Relaxed crystal structures

La4Cu3MoO12 (P21/m), relaxed in r2SCAN+U:
{"group": "P2_1/m", "cell": {"a": 6.884, "b": 10.948, "c": 7.93, "beta": 90.06}, "sites": [["La", "4f", 0.2385, 0.0006, 0.1303], ["La", "4f", 0.2501, 0.0008, 0.6201], ["Cu", "2e", 0.4588, 0.25, 0.3697], ["Cu", "2e", 0.8882, 0.25, 0.1587], ["Cu", "2e", 0.8913, 0.25, 0.5902], ["Mo", "2e", 0.419, 0.25, 0.8769], ["O", "2e", 0.2869, 0.25, 0.0756], ["O", "2e", 0.2877, 0.25, 0.6785], ["O", "2e", 0.6841, 0.25, 0.8749], ["O", "2e", 0.7454, 0.25, 0.3752], ["O", "4f", 0.0834, 0.5843, 0.8732], ["O", "4f", 0.0828, 0.585, 0.377], ["O", "4f", 0.4141, 0.0846, 0.3737], ["O", "4f", 0.4188, 0.0761, 0.8771]]}

Cu3ZnV4O14 (P1), relaxed in r2SCAN+U:
{"group": "P1", "cell": {"a": 5.518, "b": 5.606, "c": 10.113, "alpha": 104.18, "beta": 103.31, "gamma": 93.01}, "sites": [["Cu", "1a", 0, 0, 0], ["Cu", "1a", 0.1501, 0.8484, 0.5002], ["Cu", "1a", 0.6236, 0.6119, 0.5288], ["Zn", "1a", 0.7957, 0.4948, 0.036], ["V", "1a", 0.3804, 0.7697, 0.2226], ["V", "1a", 0.3826, 0.6803, 0.8003], ["V", "1a", 0.8471, 0.2301, 0.303], ["V", "1a", 0.9337, 0.2273, 0.7266], ["O", "1a", 0.0431, 0.0716, 0.3877], ["O", "1a", 0.086, 0.7648, 0.1167], ["O", "1a", 0.2057, 0.8684, 0.8773], ["O", "1a", 0.2455, 0.3696, 0.7665], ["O", "1a", 0.3722, 0.7101, 0.3821], ["O", "1a", 0.3945, 0.7419, 0.6405], ["O", "1a", 0.5404, 0.0666, 0.2552], ["O", "1a", 0.5303, 0.5614, 0.1378], ["O", "1a", 0.6687, 0.7137, 0.91], ["O", "1a", 0.7429, 0.3962, 0.647], ["O", "1a", 0.8474, 0.5155, 0.409], ["O", "1a", 0.8608, 0.2183, 0.8847], ["O", "1a", 0.9308, 0.2539, 0.1519], ["O", "1a", 0.9165, 0.942, 0.6159]]}

Cu3ZnV4O14 (P1), relaxed in r2SCANh:
{"group": "P1", "cell": {"a": 5.506, "b": 5.599, "c": 10.068, "alpha": 104.27, "beta": 103.48, "gamma": 92.7}, "sites": [["Cu", "1a", 0, 0, 0], ["Cu", "1a", 0.149, 0.8514, 0.5009], ["Cu", "1a", 0.6208, 0.6082, 0.5281], ["Zn", "1a", 0.7956, 0.4957, 0.0361], ["V", "1a", 0.3798, 0.7724, 0.2233], ["V", "1a", 0.3795, 0.6771, 0.7996], ["V", "1a", 0.8438, 0.2292, 0.3026], ["V", "1a", 0.9351, 0.2281, 0.7268], ["O", "1a", 0.0389, 0.0698, 0.3871], ["O", "1a", 0.0858, 0.765, 0.1168], ["O", "1a", 0.1998, 0.8624, 0.8758], ["O", "1a", 0.2477, 0.3662, 0.7671], ["O", "1a", 0.3739, 0.7151, 0.3836], ["O", "1a", 0.3886, 0.7358, 0.6386], ["O", "1a", 0.5368, 0.0685, 0.2549], ["O", "1a", 0.5305, 0.5653, 0.1392], ["O", "1a", 0.6649, 0.7149, 0.9095], ["O", "1a", 0.7465, 0.3995, 0.648], ["O", "1a", 0.8452, 0.5132, 0.4088], ["O", "1a", 0.8632, 0.219, 0.8848], ["O", "1a", 0.9272, 0.2508, 0.1513], ["O", "1a", 0.9147, 0.9443, 0.6155]]}

Cu2MgSiO5 (C2/m), relaxed in r2SCAN+U:
{"group": "C2/m", "cell": {"a": 9.41, "b": 6.244, "c": 7.916, "beta": 118.58}, "sites": [["Cu", "4e", 0.25, 0.25, 0], ["Cu", "4i", 0.1148, 0, 0.2009], ["Mg", "4h", 0, 0.2639, 0.5], ["Si", "4i", 0.2734, 0, 0.6497], ["O", "4i", 0.1084, 0, 0.4369], ["O", "4i", 0.1261, 0, 0.9677], ["O", "4i", 0.4353, 0, 0.6288], ["O", "8j", 0.2427, 0.2169, 0.745]]}
